Relaxed point defects in NaCu2Al3 (P6/mmm)

Each is one defect in a periodic cell, named by the atoms that it adds and removes. Nearby atoms may have rearranged, and its site needn't be the most stable one. Unless it was free, the lattice is the bulk crystal's, which may come from another functional.

One Na vacancy (Al27Cu18Na8), relaxed in r2SCAN:
53
Lattice="-8.0485 -4.6468 0 8.0485 -4.6468 0 0 0 12.0973" pbc="T T T"
Cu 0 -6.503 0
Na -2.683 -4.647 0
Na 2.683 -4.647 0
Cu -5.632 -3.251 0
Cu 5.632 -3.251 0
Cu 0 -2.791 0
Cu -2.417 -1.395 0
Cu 2.417 -1.395 0
Al 0 -4.647 1.85
Al -4.024 -2.323 1.85
Al 4.024 -2.323 1.85
Al -1.357 -6.943 2.06
Al 1.357 -6.943 2.06
Al -5.334 -4.647 2.06
Al 5.334 -4.647 2.06
Al -1.357 -2.351 2.06
Al 1.357 -2.351 2.06
Cu 0 -6.112 4.018
Na -2.683 -4.647 4.012
Na 2.683 -4.647 4.012
Cu 0 -3.182 4.018
Cu -5.293 -3.056 4.018
Cu 5.293 -3.056 4.018
Cu -2.756 -1.591 4.018
Cu 2.756 -1.591 4.018
Na 0 0 4.059
Al -1.34 -6.972 6.049
Al 1.34 -6.972 6.049
Al -5.368 -4.647 6.049
Al 0 -4.647 6.049
Al 5.368 -4.647 6.049
Al -4.024 -2.323 6.049
Al -1.34 -2.321 6.049
Al 1.34 -2.321 6.049
Al 4.024 -2.323 6.049
Na 0 0 8.039
Cu 0 -6.112 8.079
Na -2.683 -4.647 8.086
Na 2.683 -4.647 8.086
Cu 0 -3.182 8.079
Cu -5.293 -3.056 8.079
Cu 5.293 -3.056 8.079
Cu -2.756 -1.591 8.079
Cu 2.756 -1.591 8.079
Al -1.357 -6.943 10.037
Al 1.357 -6.943 10.037
Al -5.334 -4.647 10.037
Al 5.334 -4.647 10.037
Al -1.357 -2.351 10.037
Al 1.357 -2.351 10.037
Al 0 -4.647 10.247
Al -4.024 -2.323 10.247
Al 4.024 -2.323 10.247

One Cu vacancy (Al27Cu17Na9), relaxed in r2SCAN:
53
Lattice="-8.0485 -4.6468 0 8.0485 -4.6468 0 0 0 12.0973" pbc="T T T"
Na 0 -9.254 0
Na -2.649 -4.667 0
Na 2.649 -4.667 0
Cu -5.283 -3.145 0
Cu 5.283 -3.145 0
Cu 0 -3.003 0
Cu -2.683 -1.549 0
Cu 2.683 -1.549 0
Al -4.019 -6.964 2.021
Al -1.344 -6.972 1.975
Al 1.344 -6.972 1.975
Al 4.019 -6.964 2.021
Al -5.374 -4.645 2.021
Al 0 -4.644 1.975
Al 5.374 -4.645 2.021
Al -1.344 -2.331 2.021
Al 1.344 -2.331 2.021
Na 0 -9.291 4.019
Cu -2.671 -7.738 4.032
Cu 2.671 -7.738 4.032
Cu 0 -6.196 4.027
Na -2.68 -4.648 4.019
Na 2.68 -4.648 4.019
Cu 0 -3.112 4.032
Cu -2.683 -1.549 4.034
Cu 2.683 -1.549 4.034
Al -1.344 -6.972 6.049
Al 1.344 -6.972 6.049
Al -5.361 -4.645 6.049
Al 0 -4.644 6.049
Al 5.361 -4.645 6.049
Al -4.024 -2.329 6.049
Al -1.337 -2.32 6.049
Al 1.337 -2.32 6.049
Al 4.024 -2.329 6.049
Na 0 -9.291 8.079
Cu -2.671 -7.738 8.065
Cu 2.671 -7.738 8.065
Cu 0 -6.196 8.07
Na -2.68 -4.648 8.079
Na 2.68 -4.648 8.079
Cu 0 -3.112 8.065
Cu -2.683 -1.549 8.063
Cu 2.683 -1.549 8.063
Al -4.019 -6.964 10.077
Al -1.344 -6.972 10.122
Al 1.344 -6.972 10.122
Al 4.019 -6.964 10.077
Al -5.374 -4.645 10.077
Al 0 -4.644 10.122
Al 5.374 -4.645 10.077
Al -1.344 -2.331 10.077
Al 1.344 -2.331 10.077

One Al vacancy (Al26Cu18Na9), relaxed in r2SCAN:
53
Lattice="-8.0485 -4.6468 0 8.0485 -4.6468 0 0 0 12.0973" pbc="T T T"
Cu 0.114 -6.226 0.01
Cu 5.252 -6.226 0.01
Cu 0.114 -3.068 0.01
Cu 5.252 -3.068 0.01
Al 1.358 -7.063 2.016
Al -1.341 -6.97 2.016
Al -4.041 -6.877 2.016
Al 0.037 -4.647 2.016
Al 5.329 -4.647 2.016
Al -4.041 -2.416 2.016
Al -1.341 -2.323 2.016
Al 1.358 -2.23 2.016
Cu 0.114 -6.226 4.023
Cu 5.252 -6.226 4.023
Na -2.675 -4.647 4.039
Na 8.04 -4.647 4.039
Cu 0.114 -3.068 4.023
Cu 5.252 -3.068 4.023
Cu 2.683 -7.5 4.087
Na 2.683 -4.647 4.08
Cu 2.683 -1.794 4.087
Al -5.366 -4.647 5.906
Al -1.341 -6.97 5.977
Al -0.008 -4.647 6.022
Al 5.374 -4.647 6.022
Al -1.341 -2.323 5.977
Al -4.01 -6.96 6.136
Al 1.328 -6.98 6.136
Al -4.01 -2.333 6.136
Al 1.328 -2.314 6.136
Cu -2.559 -7.766 8.065
Cu -0.124 -6.175 8.065
Cu -5.366 -5.998 8.065
Na -2.676 -4.647 8.065
Na 2.683 -4.647 8.065
Na 8.042 -4.647 8.065
Cu -5.366 -3.296 8.065
Cu -0.124 -3.119 8.065
Cu -2.559 -1.528 8.065
Al -4.01 -6.96 9.994
Al 1.328 -6.98 9.994
Al -4.01 -2.333 9.994
Al 1.328 -2.314 9.994
Al -0.008 -4.647 10.108
Al 5.374 -4.647 10.108
Al -1.341 -6.97 10.152
Al -5.366 -4.647 10.224
Al -1.341 -2.323 10.152
Cu 2.683 -7.5 12.043
Na 2.683 -4.647 12.05
Cu 2.683 -1.794 12.043
Na -2.675 -4.647 12.09
Na 8.04 -4.647 12.09
